Relaxed point defects in Zn2P2O7 (C2/c)

Each is one defect in a periodic cell, named by the atoms that it adds and removes. Nearby atoms may have rearranged, and its site needn't be the most stable one. Unless it was free, the lattice is the bulk crystal's, which may come from another functional.

One O vacancy (O83P24Zn24, charge +2), loosely relaxed in r2SCAN:
131
Lattice="9.8245 4.1315 0.0301 -1.5796 8.2629 8.9935 -1.5796 -8.2629 8.9935" pbc="T T T"
O 4.464 1.177 1.048
O 8.892 4.076 0.955
Zn 2.963 2.566 1.414
P 7.519 4.18 1.615
O 1.452 1.378 2.038
O 7.056 2.942 2.296
Zn 5.75 1.549 2.629
O 7.486 5.392 2.559
P 1.5 0.133 2.933
O 4.185 2.822 3.157
O 4.662 5.28 3.474
O 0.155 -0.01 3.668
O 4.985 0.107 3.866
O 2.51 0.545 4.082
P 4.359 3.945 4.168
Zn 8.632 5.432 4.208
O 0.863 -2.875 4.272
O 7.592 6.974 4.707
Zn -0.568 -1.647 4.896
P 3.834 0.176 4.86
O 5.647 3.529 4.977
O 3.19 4.054 5.13
O 7.911 1.115 5.234
O 8.013 4.019 5.408
O 3.619 -1.164 5.557
O 3.704 7.008 5.566
P 7.487 -0.195 5.817
O 3.974 1.329 5.839
P 7.606 8.068 5.794
Zn 2.161 -2.64 5.955
P 6.657 3.988 6.117
Zn 2.204 5.641 6.061
O 0.736 -1.267 6.433
Zn 2.489 2.578 6.421
O 6.267 8.149 6.524
O 6.218 -0.087 6.656
O 1.141 1.196 6.69
O 6.282 5.308 6.689
O 8.615 -0.762 6.81
O -1.184 3.383 6.836
O 1.185 -4.192 6.912
O 6.254 -2.961 6.872
O 1.199 4.074 6.922
Zn 4.925 -1.568 7.106
O 6.629 2.858 7.125
Zn 4.997 6.672 7.166
P 0.699 -0.059 7.362
Zn 5.228 1.479 7.559
O 3.466 -2.836 7.695
O 3.486 5.454 7.727
P -0.08 -4.313 7.76
P -0.043 3.957 7.81
O -0.667 0.055 8.045
O 3.787 2.958 7.974
O -0.518 -3.004 8.36
O 4.168 -0.098 8.368
O -0.451 5.266 8.409
O 4.244 8.157 8.352
O 1.761 7.789 8.545
P 3.688 -4.044 8.581
O 1.678 -0.449 8.576
Zn 7.988 2.591 8.58
P 3.619 4.291 8.699
Zn 8.051 10.839 8.686
O 0.096 -5.428 8.795
O 0.117 2.821 8.822
O 6.534 1.305 9.196
O 6.592 9.538 9.225
P 3.01 -0.11 9.344
Zn -1.385 1.537 9.306
P 3.085 8.098 9.34
Zn -1.366 -6.709 9.37
O 4.974 -3.663 9.415
O 4.96 4.614 9.465
O 2.548 -4.207 9.583
O 7.147 7.103 9.648
O 2.472 4.24 9.694
O 7.307 -1.037 9.838
O 7.308 4.065 9.947
O 2.854 1.219 10.066
P 6.755 0.269 10.275
O 3.198 6.941 10.316
P 6.732 8.413 10.252
O 3.15 -1.249 10.354
Zn 1.39 2.647 10.465
P 5.949 4.204 10.65
Zn 2.069 -2.744 10.754
O -0.005 1.054 10.842
Zn 1.684 5.732 10.91
O 5.462 8.309 11.096
O -1.968 -3.089 11.206
O -0.035 -1.432 11.221
O 5.53 0.127 11.166
O 0.36 7.159 11.224
O 0.455 -3.796 11.251
O 5.502 2.952 11.324
O 7.85 8.964 11.261
O 0.43 4.196 11.396
O 5.942 5.402 11.594
Zn 4.174 1.587 11.653
P -0.575 -2.866 11.813
P -0.173 0.027 11.913
Zn 4.578 -1.457 12.072
Zn 4.488 6.759 12.055
O 2.674 2.792 12.226
P -0.854 4.278 12.224
O 3.026 5.299 12.465
O -1.462 -0.003 12.678
O -1.241 2.938 12.785
O 3.485 0.041 12.866
O 0.998 0.192 12.904
P 2.815 3.969 13.181
Zn 7.18 5.736 13.196
O -0.692 -2.716 13.289
P 2.303 0.06 13.824
O 5.742 6.966 13.767
Zn -2.213 -1.5 14.05
O 4.116 3.633 14.013
O 1.638 4.044 14.146
O 6.439 1.123 14.223
O 6.471 4.227 14.45
O 2.328 1.261 14.731
P 5.127 4.066 15.17
Zn 0.893 2.563 15.334
O -0.834 -1.262 15.467
O -0.427 1.194 15.697
O 5.178 2.853 16.094
P -0.843 -0.05 16.403
Zn 3.769 1.449 16.521
O 2.332 2.924 16.82
O -2.183 0.058 17.132

One Zn vacancy (O84P24Zn23, charge -2), loosely relaxed in r2SCAN:
131
Lattice="9.8245 4.1315 0.0301 -1.5796 8.2629 8.9935 -1.5796 -8.2629 8.9935" pbc="T T T"
O 8.879 4.072 0.916
O 4.448 1.193 1.052
Zn 2.971 2.633 1.507
P 7.547 4.196 1.668
O 1.551 1.228 1.917
O 7.111 2.926 2.315
O 7.581 5.377 2.624
Zn 5.758 1.556 2.658
P 1.542 0.052 2.896
O 4.288 2.834 3.17
O 0.185 -0.066 3.595
O 0.247 2.987 3.7
O 4.999 0.054 3.832
O 2.545 0.487 4.031
P 4.446 4.011 4.137
O 0.881 -2.855 4.273
Zn 8.893 5.677 4.277
O 7.39 6.979 4.758
Zn -0.562 -1.555 4.861
P 3.861 0.192 4.86
O 5.792 3.645 4.899
O 3.341 4.178 5.103
O 7.971 1.115 5.177
O 8.107 4.181 5.433
O 3.644 -1.163 5.564
P 7.543 -0.185 5.787
O 4.065 1.337 5.777
P 7.517 8.088 5.801
Zn 2.171 -2.596 5.968
Zn 2.165 5.455 6.001
P 6.736 4.052 6.107
O 0.677 -1.33 6.446
O 0.963 1.176 6.584
O 6.212 8.192 6.599
O -1.143 -4.895 6.734
O 6.296 -0.06 6.651
O 6.281 -2.943 6.805
O 6.28 5.305 6.776
O 8.59 7.536 6.829
O 1.228 -4.187 6.931
O 6.725 2.852 7.042
O 1.146 4.134 6.974
Zn 4.971 -1.519 7.118
Zn 4.926 6.67 7.093
P 0.649 -0.05 7.315
Zn 5.156 1.57 7.434
O 3.511 -2.806 7.708
O 3.472 5.445 7.71
P -0.051 -4.323 7.761
P -0.081 3.97 7.786
O -0.67 -0.022 8.129
O 4.003 2.976 8.172
O 4.205 -0.063 8.343
O -0.512 -3.034 8.358
O -0.569 5.239 8.448
O 4.195 8.168 8.351
O 1.718 -0.445 8.473
Zn 7.978 2.557 8.63
O 1.722 7.78 8.557
P 3.636 -3.963 8.682
P 3.633 4.303 8.707
Zn 8.03 10.845 8.675
O 0.115 -5.449 8.78
O 0.043 2.826 8.804
O 6.556 1.288 9.212
P 3.016 -0.139 9.288
Zn -1.376 1.517 9.316
P 3.047 8.111 9.349
O 6.554 9.542 9.251
Zn -1.345 -6.716 9.392
O 4.937 -3.629 9.515
O 2.458 -4.043 9.639
O 4.867 4.842 9.593
O 7.179 -1.129 9.681
O 2.433 4.241 9.663
O 7.133 7.105 9.68
O 7.223 4.104 9.901
O 2.806 1.175 10.046
P 6.74 0.192 10.244
O 3.169 -1.301 10.258
O 3.173 6.964 10.327
P 6.725 8.417 10.269
Zn 1.359 2.628 10.363
P 5.896 4.253 10.644
Zn 1.74 -2.559 10.901
O -0.087 1.245 10.92
Zn 1.704 5.675 10.879
O 5.477 0.063 11.105
O 5.46 8.313 11.123
O -1.963 -3.341 11.197
O -1.973 4.837 11.242
O 0.385 7.048 11.221
O 0.403 -1.192 11.254
O 5.415 2.978 11.25
O 0.42 -4.046 11.381
O 0.419 4.161 11.415
Zn 4.138 1.554 11.553
O 5.961 5.384 11.673
P -0.06 0.072 11.89
Zn 4.56 -1.497 12.056
Zn 4.502 6.753 12.07
P -0.866 -3.95 12.206
O 2.673 2.801 12.214
P -0.853 4.283 12.248
O 3.151 -2.957 12.341
O 3.038 5.292 12.455
O -1.397 -0.064 12.627
O 3.425 0.098 12.84
O -1.278 2.981 12.858
O 0.954 0.541 13.03
P 2.827 3.961 13.172
Zn 7.252 5.664 13.194
O -0.727 -2.874 13.273
P 2.269 0.172 13.831
O 5.794 6.958 13.758
Zn -2.125 -1.574 13.893
O 4.145 3.625 13.983
O 6.354 1.146 14.216
O 1.674 4.056 14.166
O 6.501 4.163 14.439
O 2.052 -1.157 14.533
O 2.41 1.337 14.804
P 5.147 4.057 15.146
O -0.831 -1.274 15.432
Zn 0.923 2.583 15.396
O -0.396 1.181 15.699
O 5.136 2.875 16.113
P -0.848 -0.075 16.37
Zn 3.706 1.482 16.56
O 2.267 2.969 16.956
O -2.2 0.059 17.079

One Zn vacancy (O84P24Zn23, charge -1, atomic moments summing to 0.9 μB), loosely relaxed in r2SCAN:
131
Lattice="9.8245 4.1315 0.0301 -1.5796 8.2629 8.9935 -1.5796 -8.2629 8.9935" pbc="T T T"
O 8.875 4.077 0.917
O 4.447 1.189 1.053
Zn 2.974 2.631 1.507
P 7.538 4.191 1.658
O 1.546 1.233 1.917
O 7.113 2.92 2.311
O 7.558 5.372 2.617
Zn 5.754 1.561 2.657
P 1.538 0.05 2.886
O 4.286 2.833 3.185
O 4.705 5.305 3.369
O 0.181 -0.065 3.593
O 0.255 2.986 3.742
O 4.999 0.065 3.836
O 2.533 0.473 4.036
P 4.433 4.007 4.155
Zn 8.861 5.672 4.22
O 0.89 -2.848 4.283
O 7.379 6.974 4.744
Zn -0.578 -1.55 4.826
P 3.857 0.181 4.857
O 5.784 3.654 4.922
O 3.322 4.16 5.121
O 7.965 1.131 5.173
O 8.114 4.189 5.447
O 3.647 -1.176 5.557
P 7.534 -0.171 5.779
O 4.024 1.321 5.793
P 7.502 8.096 5.77
Zn 2.197 -2.612 5.953
Zn 2.184 5.503 5.978
P 6.739 4.061 6.12
O 0.723 -1.247 6.41
O 6.28 -0.048 6.634
O 6.217 8.196 6.594
O -1.158 -4.873 6.736
O 0.936 1.221 6.715
O 6.287 -2.944 6.803
O 6.295 5.318 6.793
O 8.6 7.547 6.788
O 1.224 -4.178 6.915
O 1.156 4.15 6.959
Zn 4.976 -1.528 7.117
O 6.73 2.862 7.062
Zn 4.929 6.674 7.1
P 0.657 -0.079 7.396
Zn 5.155 1.568 7.427
P -0.055 -4.305 7.748
O 3.502 -2.805 7.706
P -0.089 3.969 7.744
O 3.471 5.444 7.71
O 3.974 2.965 8.146
O -0.667 -0.032 8.166
O -0.487 -2.983 8.311
O 4.217 -0.076 8.353
O 4.209 8.169 8.355
O 1.736 -0.452 8.501
O -0.562 5.212 8.454
O 1.734 7.775 8.547
P 3.627 -3.967 8.677
Zn 7.958 2.539 8.66
O 0.074 2.781 8.725
P 3.626 4.293 8.697
Zn 8.027 10.853 8.677
O 0.097 -5.415 8.782
O 6.556 1.276 9.22
O 6.575 9.542 9.245
P 3.049 -0.147 9.319
P 3.055 8.109 9.348
Zn -1.344 -6.715 9.38
Zn -1.388 1.527 9.37
O 4.931 -3.638 9.506
O 2.452 -4.046 9.637
O 4.868 4.809 9.583
O 7.172 -1.141 9.682
O 2.422 4.232 9.652
O 7.174 7.121 9.697
O 7.232 4.102 9.899
O 2.829 1.167 10.065
O 3.174 -1.318 10.273
P 6.735 0.174 10.253
O 3.178 6.959 10.324
P 6.736 8.433 10.279
Zn 1.396 2.627 10.417
P 5.897 4.246 10.644
Zn 1.729 -2.571 10.904
O -0.069 1.254 10.908
Zn 1.709 5.681 10.876
O 5.468 0.049 11.106
O 5.464 8.312 11.112
O 0.393 -1.188 11.226
O 7.854 0.768 11.238
O 0.374 7.045 11.209
O 5.444 2.966 11.258
O -1.976 4.861 11.258
O 0.415 -4.057 11.387
O 0.41 4.167 11.399
Zn 4.168 1.547 11.592
O 5.963 5.387 11.659
P -0.058 0.072 11.879
Zn 4.533 -1.509 12.061
Zn 4.5 6.758 12.071
P -0.865 -3.957 12.219
O 2.687 2.799 12.206
P -0.851 4.292 12.253
O 3.039 5.291 12.45
O -1.399 -0.052 12.607
O 3.425 0.09 12.851
O -1.274 2.986 12.853
O 0.955 0.531 13.02
P 2.835 3.961 13.169
Zn 7.25 5.672 13.197
O -0.726 -2.865 13.272
O 5.795 6.97 13.75
P 2.263 0.168 13.834
Zn -2.131 -1.565 13.872
O 4.152 3.625 13.978
O 6.344 1.149 14.182
O 1.676 4.043 14.155
O 6.507 4.166 14.435
O 2.041 -1.162 14.539
O 2.401 1.332 14.804
P 5.154 4.057 15.143
O -0.839 -1.285 15.434
Zn 0.912 2.577 15.392
O -0.41 1.178 15.696
O 5.144 2.871 16.106
P -0.847 -0.081 16.371
Zn 3.703 1.489 16.556
O 2.257 2.965 16.948
O -2.195 0.045 17.088

One P vacancy (O84P23Zn24, charge -5), loosely relaxed in r2SCAN:
131
Lattice="9.8245 4.1315 0.0301 -1.5796 8.2629 8.9935 -1.5796 -8.2629 8.9935" pbc="T T T"
O 8.839 4.183 0.814
O 4.488 1.179 1.024
O 1.483 1.327 1.597
P 7.624 4.121 1.749
Zn 3.105 2.483 1.826
O 7.531 2.843 2.511
P 1.52 0.141 2.628
O 7.525 5.359 2.631
Zn 6.082 1.569 2.984
O 4.567 2.772 3.216
O 2.752 0.472 3.444
O 0.248 0.066 3.45
O 4.571 5.127 3.541
O 0.193 2.979 3.866
O 5.493 -0.159 4.091
Zn 8.865 5.574 4.178
O 0.703 -2.843 4.253
P 4.398 3.636 4.531
O 7.292 1.301 4.687
O 7.35 6.925 4.785
O 3.031 4.024 5.031
P 6.655 -0.039 5.126
Zn -0.878 -1.996 5.327
Zn 3.299 0.666 5.292
O 5.713 4.22 5.317
O 4.495 2.195 5.517
O 8.163 4.188 5.494
O 3.619 7.107 5.643
O 3.436 -1.166 5.808
P 7.517 8.075 5.768
Zn 2.143 -2.503 5.88
Zn 2.185 5.492 5.915
P 6.888 4.209 6.338
O 0.606 -1.253 6.443
O 6.058 0.031 6.537
O 6.24 8.198 6.608
O -1.091 -3.48 6.689
O 1.453 1.103 6.698
O -1.173 3.456 6.744
O 6.257 -2.91 6.799
O 1.337 -3.971 6.988
O 1.183 4.225 7.024
Zn 4.807 -1.518 7.08
O 6.869 2.943 7.192
O 6.677 5.44 7.2
Zn 5.064 6.624 7.177
P 0.803 -0.055 7.362
Zn 5.231 1.689 7.362
P -0.056 -3.891 7.72
O 3.62 5.329 7.676
P -0.072 4.034 7.781
O 3.634 -2.874 7.99
O -0.539 0.146 8.1
O -0.251 -5.276 8.301
O 4.005 2.873 8.341
O -0.602 5.286 8.43
O 1.769 7.81 8.439
O 4.245 8.113 8.362
O 4.195 -0.047 8.451
O 1.738 -0.6 8.555
Zn 8.164 2.485 8.725
Zn 8.048 10.928 8.747
P 3.58 -4.112 8.814
O -0.088 -2.807 8.825
O 0.041 2.889 8.801
P 3.659 4.253 8.753
Zn -1.404 -6.55 9.164
O 6.601 1.298 9.246
Zn -1.41 1.535 9.228
O 6.566 9.565 9.194
P 3.055 8.129 9.315
P 3.021 -0.227 9.387
O 7.097 7.102 9.543
O 2.345 -4.228 9.689
O 7.006 -1.163 9.685
O 2.416 4.275 9.651
O 4.875 4.794 9.668
O 4.806 -4.069 9.786
O 7.264 4.087 9.957
O 2.727 1.083 10.143
P 6.707 8.404 10.173
P 6.664 0.172 10.265
O 3.091 6.942 10.275
O 3.172 -1.381 10.372
Zn 1.359 2.625 10.388
P 5.94 4.226 10.701
Zn 1.52 5.771 10.819
O 0.111 7.095 10.823
O -0.081 1.232 10.915
O 5.431 8.269 10.985
Zn 1.727 -2.727 11.062
O 5.417 0.073 11.144
O 7.828 8.883 11.193
O 0.419 -1.209 11.303
O 7.823 0.686 11.256
O 5.467 2.967 11.348
O 0.359 -4.19 11.432
O 0.396 4.209 11.435
Zn 4.133 1.507 11.59
O 5.971 5.403 11.693
Zn 4.394 6.66 11.846
P -0.057 0.066 11.899
Zn 4.343 -1.728 12.198
O 2.674 2.782 12.184
P -0.908 4.29 12.234
P -0.91 -4.013 12.252
O 2.942 5.277 12.383
O -1.41 -0.039 12.623
O -1.251 2.954 12.816
O 3.403 0.052 12.908
O 0.94 0.523 13.068
P 2.772 3.964 13.135
O -0.78 -2.858 13.243
Zn 7.242 5.718 13.263
Zn -2.172 -1.563 13.844
P 2.246 0.157 13.891
O 5.953 7.014 13.927
O 4.097 3.679 13.957
O 6.315 1.129 14.142
O 1.614 4.022 14.111
O 6.454 4.169 14.404
O 2.386 1.344 14.83
P 5.105 4.092 15.134
O -0.838 -1.254 15.355
Zn 0.834 2.683 15.454
O -0.41 1.201 15.601
O 5.11 2.895 16.08
P -0.848 -0.051 16.291
Zn 3.684 1.5 16.533
O -2.194 0.071 16.991
O 2.2 2.884 16.954

One P vacancy (O84P23Zn24, charge -4, atomic moments summing to 0.8 μB), loosely relaxed in r2SCAN:
131
Lattice="9.8245 4.1315 0.0301 -1.5796 8.2629 8.9935 -1.5796 -8.2629 8.9935" pbc="T T T"
O 8.86 4.143 0.847
O 4.552 1.195 1.127
O 1.46 1.317 1.597
P 7.597 4.132 1.711
Zn 3.099 2.414 1.928
O 7.379 2.844 2.417
O 7.512 5.351 2.628
P 1.506 0.154 2.65
Zn 6.016 1.545 2.965
O 4.556 2.868 3.288
O 0.229 0.059 3.462
O 2.698 0.596 3.492
O 0.252 2.967 3.89
O 5.452 -0.113 4.078
P 4.492 4.101 4.191
Zn 8.866 5.582 4.187
O 0.658 -2.866 4.291
O 7.296 1.299 4.702
O 7.376 6.95 4.753
O 5.832 4.048 5.033
P 6.628 -0.033 5.114
O 3.331 4.095 5.121
Zn -0.906 -2.026 5.351
Zn 2.954 0.537 5.414
O 8.192 4.192 5.512
O 3.686 7.072 5.599
O 3.388 -1.272 5.738
P 7.542 8.072 5.77
Zn 2.105 -2.597 5.898
O 4.325 1.742 5.902
Zn 2.227 5.461 5.992
P 6.844 4.173 6.236
O 0.582 -1.304 6.476
O 6.072 -0.046 6.537
O 1.286 1.092 6.58
O 6.254 8.21 6.592
O 6.253 -2.934 6.829
O -1.182 3.409 6.765
O -1.139 -3.368 6.897
O 1.275 -4.046 6.973
Zn 4.774 -1.559 7.007
O 1.188 4.143 6.977
O 6.503 5.403 7.032
O 6.799 2.928 7.111
Zn 5.02 6.67 7.181
P 0.719 -0.064 7.333
Zn 5.276 1.577 7.603
O 3.563 5.386 7.732
P -0.041 -3.906 7.801
P -0.055 3.989 7.773
O 3.525 -2.885 7.918
O -0.601 0.119 8.104
O -0.282 -5.266 8.392
O 4.201 -0.053 8.431
O 4.013 2.933 8.382
O -0.549 5.26 8.414
O 4.235 8.146 8.382
O 1.721 -0.49 8.507
O 1.76 7.91 8.516
Zn 8.189 2.478 8.64
Zn 8.072 10.889 8.743
P 3.597 -4.106 8.774
O 0.076 2.85 8.801
P 3.642 4.301 8.8
O 0.066 -2.802 8.917
Zn -1.425 -6.612 9.159
O 6.669 1.289 9.245
O 6.587 9.546 9.196
P 3.008 -0.166 9.349
Zn -1.38 1.535 9.313
P 3.074 8.156 9.369
O 7.117 7.088 9.521
O 2.406 -4.275 9.703
O 4.868 -3.887 9.659
O 7.022 -1.181 9.718
O 2.397 4.308 9.696
O 4.86 4.854 9.703
O 7.251 4.087 9.91
O 2.755 1.135 10.118
P 6.722 8.381 10.171
O 3.106 -1.348 10.3
P 6.73 0.166 10.28
O 3.099 6.956 10.305
Zn 1.361 2.665 10.425
Zn 1.475 -2.656 10.529
P 5.951 4.244 10.69
O -0.081 1.256 10.946
Zn 1.548 5.78 10.894
O 0.152 7.096 10.896
O 5.454 8.237 10.988
O 5.447 0.11 11.122
O -1.947 -3.46 11.247
O 0.335 -1.202 11.231
O 7.841 8.871 11.191
O 5.485 2.97 11.318
O 0.433 -4.19 11.481
O 0.398 4.215 11.49
Zn 4.143 1.571 11.574
O 6.01 5.399 11.699
P -0.075 0.059 11.896
Zn 4.42 6.65 11.872
Zn 4.455 -1.525 11.997
O 2.681 2.791 12.193
P -0.849 -4.021 12.288
O 3.011 -2.895 12.344
P -0.925 4.277 12.258
O 2.965 5.28 12.43
O -1.41 -0.048 12.645
O -1.269 2.938 12.832
O 3.436 0.093 12.875
O 0.958 0.455 13.047
P 2.784 3.959 13.162
O -0.702 -2.872 13.281
Zn 7.236 5.708 13.3
Zn -2.112 -1.566 13.887
P 2.277 0.137 13.862
O 5.884 6.997 13.861
O 4.107 3.66 13.981
O 1.618 3.983 14.13
O 6.385 1.126 14.172
O 6.47 4.168 14.426
O 2.384 1.31 14.821
P 5.121 4.077 15.153
O -0.772 -1.259 15.41
Zn 0.862 2.627 15.448
O -0.443 1.215 15.61
O 5.14 2.878 16.094
P -0.834 -0.039 16.326
Zn 3.716 1.495 16.532
O 2.242 2.877 16.946
O -2.198 0.053 16.995

One interstitial O atom (O85P24Zn24, charge -2), loosely relaxed in r2SCAN:
133
Lattice="9.8245 4.1315 0.0301 -1.5796 8.2629 8.9935 -1.5796 -8.2629 8.9935" pbc="T T T"
O 8.792 4.103 0.908
O 4.355 1.127 1.07
P 7.46 4.256 1.647
O 1.512 1.219 1.91
O 6.989 2.974 2.252
Zn 5.71 1.562 2.592
O 7.502 5.402 2.652
P 1.515 0.034 2.876
O 4.224 2.8 3.187
O 4.678 5.276 3.45
O 0.17 -0.098 3.591
O 5.011 0.112 3.867
O 0.368 2.871 3.91
O 2.533 0.469 4.026
P 4.423 3.959 4.15
Zn 8.796 5.644 4.187
O 0.896 -2.907 4.295
O 7.371 6.992 4.746
P 3.848 0.16 4.848
Zn -0.567 -1.596 4.887
O 5.706 3.522 4.971
O 7.983 1.056 5.147
O 3.264 4.084 5.136
O 8.046 4.128 5.384
O 3.662 -1.175 5.561
P 7.538 -0.255 5.726
O 3.976 1.32 5.818
P 7.554 8.077 5.808
Zn 2.227 5.748 5.854
Zn 2.177 -2.689 6.006
P 6.708 4.004 6.128
O 0.796 -1.229 6.354
Zn 2.507 2.622 6.358
O -1.15 -5.034 6.631
O 6.293 -0.098 6.606
O 1.168 1.232 6.585
O -1.091 3.36 6.698
O 6.223 5.279 6.727
O 6.355 8.145 6.736
O 1.245 -4.337 6.83
O 6.314 -2.932 6.824
O 1.252 4.111 6.922
Zn 4.964 -1.568 7.144
O 6.748 2.842 7.109
Zn 4.944 6.742 7.065
P 0.726 -0.012 7.282
P -0.062 -4.389 7.625
Zn 5.346 1.49 7.577
Zn 5.298 9.794 7.648
O 3.44 -2.798 7.701
P -0.021 3.94 7.744
O 3.453 5.476 7.668
O -0.641 0.099 7.934
O 3.83 2.984 7.939
O -0.528 -3.033 8.018
O 4.215 -0.073 8.349
O -0.504 5.226 8.345
O 4.214 8.145 8.423
O 1.723 -0.386 8.468
P 3.554 4.314 8.64
O 1.74 7.601 8.587
P 3.576 -3.942 8.708
Zn 8.033 10.828 8.664
O 0.022 -5.397 8.773
Zn 8.15 2.544 8.8
O 0.122 2.809 8.764
P 3.031 -0.128 9.316
O 6.625 1.232 9.265
Zn -1.344 1.526 9.295
O 6.593 9.569 9.259
Zn -1.38 -6.739 9.351
P 3.039 8.051 9.373
O 4.851 -3.479 9.547
O 4.811 4.701 9.507
O 2.379 4.211 9.604
O 2.379 -3.984 9.659
O 7.087 -1.214 9.655
O 7.198 7.139 9.714
O 7.166 4.18 9.751
O 2.865 1.213 10.028
O -0.498 -1.472 10.349
O 3.1 -1.304 10.259
P 6.689 0.093 10.274
P 6.748 8.445 10.282
Zn 1.356 -5.608 10.404
O 3.198 6.922 10.375
Zn 1.321 2.484 10.563
P 5.889 4.218 10.567
O -0.045 0.982 10.78
Zn 1.518 -2.474 10.89
Zn 1.693 5.636 10.871
O 5.381 0.009 11.063
O 5.469 8.342 11.11
O 5.496 2.919 11.188
O 0.381 7.031 11.215
O -1.966 4.898 11.254
O 0.372 -4.108 11.415
P -0.245 -0.415 11.45
O 7.756 0.543 11.37
O 0.402 4.115 11.405
Zn 4.171 1.553 11.636
O 5.913 5.359 11.583
Zn 4.507 6.764 12.049
Zn 4.391 -1.451 12.132
O 0.993 -0.999 12.117
O 2.753 2.884 12.164
P -0.871 4.264 12.242
P -0.881 -4.064 12.289
O -1.467 -0.257 12.418
O 3.032 5.356 12.453
O -1.343 2.954 12.783
O 3.376 0.186 12.894
Zn 7.297 5.563 13.046
P 2.885 4.015 13.161
O -0.748 -2.939 13.304
O 0.957 1.082 13.465
O 5.76 6.91 13.683
Zn -2.144 -1.566 13.813
P 2.224 0.386 13.926
O 4.232 3.709 13.927
O 6.364 1.141 14.218
O 1.746 4.067 14.163
O 6.566 4.213 14.438
O 2.038 -1.001 14.628
O 2.714 1.413 14.989
Zn 0.89 2.412 15.056
P 5.204 4.088 15.137
O -0.859 -1.243 15.409
O -0.343 1.186 15.969
O 5.194 2.895 16.079
P -0.831 -0.124 16.445
O 2.283 2.983 17.086
O -2.183 -0.014 17.165

One interstitial O atom (O85P24Zn24, charge -1, atomic moments summing to 0.9 μB), loosely relaxed in r2SCAN:
133
Lattice="9.8245 4.1315 0.0301 -1.5796 8.2629 8.9935 -1.5796 -8.2629 8.9935" pbc="T T T"
O 8.82 4.093 0.908
O 4.381 1.138 1.067
Zn 2.945 2.654 1.436
P 7.482 4.228 1.641
O 1.52 1.231 1.908
O 7.02 2.954 2.263
Zn 5.724 1.553 2.613
O 7.507 5.388 2.633
P 1.515 0.04 2.866
O 4.246 2.809 3.198
O 4.619 5.302 3.434
O 0.169 -0.09 3.58
O 5.005 0.095 3.864
O 0.373 2.905 3.9
O 2.529 0.47 4.023
P 4.408 3.979 4.155
Zn 8.819 5.649 4.182
O 0.883 -2.908 4.278
O 7.386 6.978 4.744
P 3.841 0.152 4.844
Zn -0.577 -1.6 4.858
O 5.701 3.605 4.984
O 7.966 1.068 5.147
O 3.243 4.076 5.135
O 8.059 4.134 5.383
O 3.648 -1.183 5.557
P 7.529 -0.24 5.735
O 3.971 1.313 5.813
P 7.549 8.082 5.788
Zn 2.213 5.707 5.905
Zn 2.169 -2.672 5.972
P 6.73 4.024 6.142
O 0.769 -1.234 6.351
Zn 2.494 2.602 6.352
O 6.278 -0.095 6.607
O 1.135 1.233 6.587
O -1.158 -4.997 6.652
O -1.12 3.382 6.712
O 6.323 8.165 6.688
O 6.299 -2.94 6.815
O 6.297 5.297 6.791
O 1.234 -4.286 6.858
O 1.24 4.107 6.912
Zn 4.959 -1.564 7.136
O 6.742 2.845 7.101
Zn 4.983 6.698 7.142
P 0.706 -0.019 7.279
Zn 5.339 1.492 7.571
Zn 5.335 9.766 7.633
P -0.07 -4.369 7.655
O 3.441 -2.794 7.703
P -0.032 3.959 7.739
O 3.46 5.456 7.682
O 3.814 2.961 7.942
O -0.656 0.087 7.951
O -0.532 -3.026 8.093
O -0.491 5.255 8.335
O 4.202 -0.082 8.362
O 4.224 8.151 8.412
O 1.709 -0.391 8.461
P 3.562 4.29 8.65
O 1.75 7.644 8.564
P 3.577 -3.939 8.701
Zn 8.044 10.844 8.665
O 0.045 -5.407 8.771
Zn 8.145 2.549 8.817
O 0.102 2.828 8.759
Zn -1.393 1.548 9.229
Zn -1.372 -6.731 9.344
P 3.01 -0.134 9.314
O 6.614 1.246 9.264
O 6.596 9.57 9.255
P 3.048 8.061 9.369
O 4.878 -3.541 9.515
O 4.836 4.662 9.497
O 7.1 -1.204 9.645
O 2.389 4.198 9.617
O 2.398 -3.997 9.664
O 7.151 7.129 9.665
O 7.191 4.15 9.796
O 2.84 1.199 10.042
O 3.065 -1.311 10.268
P 6.692 0.099 10.265
P 6.737 8.434 10.269
O -0.415 -1.451 10.407
O 3.196 6.918 10.357
Zn 1.318 2.524 10.5
P 5.893 4.204 10.588
O -0.104 1.042 10.766
Zn 1.512 -2.457 10.89
Zn 1.69 5.642 10.878
O 5.384 0.001 11.054
O 5.464 8.331 11.105
O 5.497 2.915 11.225
O -1.963 4.858 11.234
O 0.377 7.039 11.199
O 0.384 -4.076 11.41
P -0.284 -0.328 11.446
O 7.762 0.569 11.351
O 0.41 4.117 11.404
Zn 4.168 1.542 11.622
O 5.904 5.363 11.582
Zn 4.438 -1.496 12.108
Zn 4.496 6.754 12.054
O 0.982 -0.838 12.155
O 2.729 2.837 12.179
P -0.868 4.248 12.236
P -0.878 -4.031 12.278
O -1.491 -0.216 12.408
O 3.016 5.321 12.456
O -1.321 2.935 12.788
O 3.455 0.139 12.923
Zn 7.262 5.594 13.077
P 2.859 3.979 13.163
O -0.737 -2.893 13.281
O 1.004 0.882 13.382
O 5.761 6.918 13.694
Zn -2.152 -1.557 13.826
P 2.305 0.273 13.935
O 4.2 3.674 13.943
O 6.365 1.14 14.193
O 1.715 4.03 14.166
O 6.542 4.2 14.429
O 2.109 -1.085 14.638
O 2.631 1.384 14.964
P 5.184 4.078 15.133
O -0.839 -1.233 15.39
Zn 0.992 2.503 15.35
O -0.333 1.191 15.882
O 5.182 2.886 16.084
P -0.82 -0.102 16.414
O 2.251 2.985 17.022
O -2.173 0.015 17.126
